Relaxed crystal structures

CdAlCl4 (P-1), relaxed in r2SCAN+rVV10:
{"group": "P-1", "cell": {"a": 6.383, "b": 6.413, "c": 9.267, "alpha": 76.61, "beta": 83.77, "gamma": 60.19}, "sites": [["Cd", "2i", 0.0101, 0.0444, 0.356], ["Al", "2i", 0.3344, 0.4158, 0.2578], ["Cl", "2i", 0.028, 0.7682, 0.1715], ["Cl", "2i", 0.3171, 0.141, 0.1688], ["Cl", "2i", 0.3334, 0.3343, 0.4923], ["Cl", "2i", 0.3418, 0.5701, 0.8249]]}

BaMgCl4 (I41/a), relaxed in r2SCAN+rVV10:
{"group": "I4_1/a", "origin": 2, "cell": {"a": 6.756, "c": 14.856}, "sites": [["Ba", "4b", 0, 0.25, 0.625], ["Mg", "4a", 0, 0.25, 0.125], ["Cl", "16f", 0.1554, -0.0023, 0.2085]]}

RaCl2 (Fm-3m), relaxed in r2SCAN+rVV10:
{"group": "Fm-3m", "cell": {"a": 7.476}, "sites": [["Ra", "4a", 0, 0, 0], ["Cl", "8c", 0.25, 0.25, 0.25]]}

CsAlCl4 (I-4), relaxed in r2SCAN+rVV10:
{"group": "I-4", "cell": {"a": 8.187, "c": 5.233}, "sites": [["Cs", "2a", 0, 0, 0], ["Al", "2c", 0, 0.5, 0.25], ["Cl", "8g", 0.1927, 0.3983, 0.0218]]}

CsLuCl4 (P2/c), relaxed in r2SCAN+rVV10:
{"group": "P2/c", "cell": {"a": 7.08, "b": 9.302, "c": 6.367, "beta": 79.79}, "sites": [["Cs", "2f", 0.5, 0.6417, 0.25], ["Lu", "2e", 0, 0.1339, 0.25], ["Cl", "4g", 0.205, 0.0791, 0.88], ["Cl", "4g", 0.2342, 0.3193, 0.3294]]}

NaLuCl4 (P2/c), relaxed in r2SCAN+rVV10:
{"group": "P2/c", "cell": {"a": 6.207, "b": 7.525, "c": 6.631, "beta": 91.74}, "sites": [["Na", "2f", 0.5, 0.6449, 0.25], ["Lu", "2e", 0, 0.1542, 0.25], ["Cl", "4g", 0.2294, 0.1046, 0.9316], ["Cl", "4g", 0.2511, 0.3768, 0.4073]]}

CsAlCl4 (P4/n), relaxed in r2SCAN+rVV10:
{"group": "P4/n", "origin": 1, "cell": {"a": 8.19, "c": 5.195}, "sites": [["Cs", "2c", 0, 0.5, 0.2715], ["Al", "2a", 0, 0, 0], ["Cl", "8g", 0.1935, 0.0975, 0.2327]]}

CsGaCl4 (I-4), relaxed in r2SCAN+rVV10:
{"group": "I-4", "cell": {"a": 8.203, "c": 5.233}, "sites": [["Cs", "2a", 0, 0, 0], ["Ga", "2c", 0, 0.5, 0.25], ["Cl", "8g", 0.1957, 0.3958, 0.0186]]}
